Relaxed structures: Fm-3m Cu(110) on Fm-3m SrF2(111)

8 cells of Cu(110) on 5 of SrF2(111), with [001] along [1-21]; the film is strained by +1.1% and −0.9% in the plane and +0.4% along its normal. The learned potential PET-MAD placed the film on the substrate, for up to three pairs of terminations. DFT then relaxed up to 6 Å on each side of the interface, with the rest of the substrate held and the rest of the film rigid, and the same atoms of each slab alone.

The interface (Cu80F60Sr30), relaxed in r2SCAN+rVV10:
170
Lattice="0 7.0715 0 -10.2068 -3.5358 0 0 0 44.8" pbc="T T F"
F -10.202 -3.534 6.723
F -8.161 0.002 6.723
F -4.078 0.002 6.723
F -6.12 3.538 6.723
F -2.037 3.538 6.723
Sr -8.164 -2.358 7.538
Sr -10.205 1.178 7.538
Sr -6.122 1.178 7.538
Sr -2.039 1.178 7.538
Sr -4.081 4.714 7.538
F -10.203 -1.179 8.377
F -6.12 -1.179 8.377
F -8.162 2.357 8.377
F -4.079 2.357 8.377
F -2.038 5.893 8.377
F -8.164 -2.356 10.015
F -10.205 1.18 10.015
F -6.123 1.18 10.015
F -2.04 1.18 10.015
F -4.081 4.716 10.015
Sr -6.126 -1.178 10.855
Sr -8.168 2.357 10.855
Sr -4.085 2.357 10.855
Sr -0.002 2.357 10.855
Sr -2.043 5.893 10.855
F -8.165 0 11.691
F -4.083 0 11.691
F 0 0 11.691
F -6.124 3.536 11.691
F -2.041 3.536 11.691
F -6.124 -1.179 13.358
F -8.165 2.357 13.358
F -4.083 2.357 13.358
F 0 2.357 13.358
F -2.041 5.893 13.358
Sr -8.165 0 14.191
Sr -4.083 0 14.191
Sr 0 0 14.191
Sr -6.124 3.536 14.191
Sr -2.041 3.536 14.191
F -8.165 -2.357 15.025
F -6.124 1.179 15.025
F -2.041 1.179 15.025
F -4.083 4.714 15.025
F 0 4.714 15.025
F -8.165 0 16.692
F -4.083 0 16.692
F 0 0 16.692
F -6.124 3.536 16.692
F -2.041 3.536 16.692
Sr -8.165 -2.357 17.525
Sr -6.124 1.179 17.525
Sr -2.041 1.179 17.525
Sr -4.083 4.714 17.525
Sr 0 4.714 17.525
F -6.124 -1.179 18.358
F -8.165 2.357 18.358
F -4.083 2.357 18.358
F 0 2.357 18.358
F -2.041 5.893 18.358
F -8.165 -2.357 20.025
F -6.124 1.179 20.025
F -2.041 1.179 20.025
F -4.083 4.714 20.025
F 0 4.714 20.025
Sr -8.165 2.358 20.848
Sr -0.002 2.358 20.85
Sr -6.123 -1.179 20.851
Sr -4.083 2.357 20.858
Sr -2.043 5.892 20.855
F -8.165 0 21.678
F -4.082 0 21.697
F -0.003 0 21.683
F -6.122 3.537 21.687
F -2.043 3.536 21.695
F -10.203 -1.174 23.324
F -6.132 -1.177 23.331
F -8.167 2.369 23.318
F -4.088 2.356 23.344
F -2.036 5.891 23.341
Sr -8.167 -0.014 24.152
Sr -4.088 0.003 24.178
Sr -10.202 3.528 24.16
Sr -6.134 3.533 24.168
Sr -2.035 3.538 24.176
F -10.159 1.197 24.92
F -6.17 1.196 24.904
F -2.019 1.192 24.869
F -4.097 4.727 24.863
F -8.184 -2.334 24.953
Cu -9.346 -2.064 27.028
Cu -9.408 1.449 26.98
Cu -6.793 1.441 26.974
Cu -1.73 1.432 26.965
Cu -4.264 4.965 26.966
Cu -6.83 -2.054 27.063
Cu -4.267 1.496 27.12
Cu -1.722 5.029 27.113
Cu -8.097 3.188 28.15
Cu -8.101 -0.276 28.16
Cu -5.53 -0.326 28.169
Cu -3.016 -0.309 28.175
Cu -5.566 3.244 28.168
Cu -2.973 3.231 28.176
Cu -0.455 3.198 28.158
Cu -0.426 6.788 28.161
Cu -1.727 1.448 29.443
Cu -9.391 1.455 29.441
Cu -6.813 1.454 29.443
Cu -4.269 4.984 29.445
Cu -9.362 -2.075 29.461
Cu -6.838 -2.075 29.478
Cu -4.278 1.467 29.51
Cu -1.713 5.002 29.505
Cu -8.103 -0.297 30.71
Cu -5.55 -0.316 30.714
Cu -3.001 -0.31 30.718
Cu -8.103 3.215 30.705
Cu -5.554 3.234 30.716
Cu -2.995 3.228 30.719
Cu -0.445 3.218 30.709
Cu -0.442 6.771 30.712
Cu -9.377 -2.076 31.964
Cu -6.829 -2.076 31.969
Cu -9.378 1.46 31.959
Cu -6.827 1.459 31.96
Cu -4.276 1.46 31.979
Cu -1.722 1.459 31.961
Cu -4.275 4.995 31.962
Cu -1.722 4.995 31.978
Cu -8.103 -0.309 33.232
Cu -5.551 -0.309 33.232
Cu -2.999 -0.309 33.232
Cu -8.103 3.227 33.232
Cu -5.551 3.227 33.232
Cu -2.999 3.227 33.232
Cu -0.448 3.227 33.232
Cu -0.448 6.763 33.232
Cu -9.379 -2.077 34.471
Cu -6.827 -2.077 34.471
Cu -9.379 1.459 34.471
Cu -6.827 1.459 34.471
Cu -4.275 1.459 34.471
Cu -1.724 1.459 34.471
Cu -4.275 4.995 34.471
Cu -1.724 4.995 34.471
Cu -8.098 -0.308 35.711
Cu -5.546 -0.308 35.711
Cu -2.995 -0.308 35.711
Cu -8.098 3.228 35.711
Cu -5.546 3.227 35.711
Cu -2.995 3.228 35.711
Cu -0.443 3.228 35.711
Cu -0.443 6.763 35.711
Cu -9.376 -2.079 37.003
Cu -6.824 -2.079 37.003
Cu -9.376 1.457 37.003
Cu -6.824 1.457 37.003
Cu -4.272 1.457 37.003
Cu -1.721 1.457 37.003
Cu -4.272 4.993 37.003
Cu -1.721 4.993 37.003
Cu -8.101 -0.311 38.145
Cu -5.549 -0.311 38.145
Cu -2.997 -0.311 38.145
Cu -8.101 3.224 38.145
Cu -5.549 3.224 38.145
Cu -2.997 3.224 38.145
Cu -0.446 3.224 38.145
Cu -0.446 6.76 38.145

The strained slab of Fm-3m Cu(110) alone (Cu80), relaxed in r2SCAN+rVV10:
80
Lattice="0 7.0715 0 -10.2068 -3.5358 0 0 0 25.6" pbc="T T F"
Cu -9.379 -2.07 7.22
Cu -6.827 -2.069 7.22
Cu -9.379 1.465 7.22
Cu -6.827 1.465 7.22
Cu -4.276 1.468 7.219
Cu -1.724 1.464 7.22
Cu -4.276 5 7.22
Cu -1.724 5.003 7.219
Cu -8.104 -0.302 8.356
Cu -5.551 -0.302 8.355
Cu -3.001 -0.302 8.355
Cu -8.103 3.234 8.355
Cu -5.552 3.234 8.356
Cu -2.999 3.234 8.356
Cu -0.449 3.234 8.355
Cu -0.448 6.769 8.356
Cu -9.38 -2.069 9.666
Cu -6.829 -2.069 9.666
Cu -9.38 1.466 9.666
Cu -6.828 1.466 9.666
Cu -4.277 1.467 9.665
Cu -1.725 1.466 9.666
Cu -4.277 5.001 9.666
Cu -1.725 5.003 9.665
Cu -8.105 -0.302 10.907
Cu -5.554 -0.302 10.907
Cu -3.002 -0.302 10.907
Cu -8.105 3.234 10.907
Cu -5.554 3.234 10.907
Cu -3.002 3.234 10.907
Cu -0.451 3.234 10.907
Cu -0.45 6.77 10.907
Cu -9.382 -2.07 12.165
Cu -6.831 -2.07 12.165
Cu -9.383 1.466 12.165
Cu -6.831 1.466 12.165
Cu -4.279 1.466 12.165
Cu -1.728 1.466 12.165
Cu -4.279 5.002 12.165
Cu -1.727 5.002 12.165
Cu -8.108 -0.302 13.426
Cu -5.556 -0.302 13.426
Cu -3.004 -0.302 13.426
Cu -8.108 3.234 13.426
Cu -5.556 3.234 13.426
Cu -3.004 3.234 13.426
Cu -0.453 3.234 13.426
Cu -0.453 6.77 13.426
Cu -9.383 -2.07 14.665
Cu -6.832 -2.07 14.665
Cu -9.383 1.466 14.665
Cu -6.832 1.466 14.665
Cu -4.28 1.466 14.665
Cu -1.728 1.466 14.665
Cu -4.28 5.002 14.665
Cu -1.728 5.002 14.665
Cu -8.103 -0.301 15.905
Cu -5.551 -0.301 15.905
Cu -2.999 -0.301 15.905
Cu -8.103 3.235 15.905
Cu -5.551 3.235 15.905
Cu -2.999 3.235 15.905
Cu -0.447 3.235 15.905
Cu -0.447 6.77 15.905
Cu -9.38 -2.072 17.197
Cu -6.829 -2.072 17.197
Cu -9.38 1.464 17.197
Cu -6.829 1.464 17.197
Cu -4.277 1.464 17.197
Cu -1.725 1.464 17.197
Cu -4.277 5 17.197
Cu -1.725 5 17.197
Cu -8.105 -0.304 18.339
Cu -5.554 -0.304 18.339
Cu -3.002 -0.304 18.339
Cu -8.105 3.231 18.339
Cu -5.554 3.231 18.339
Cu -3.002 3.231 18.339
Cu -0.45 3.231 18.339
Cu -0.45 6.767 18.339
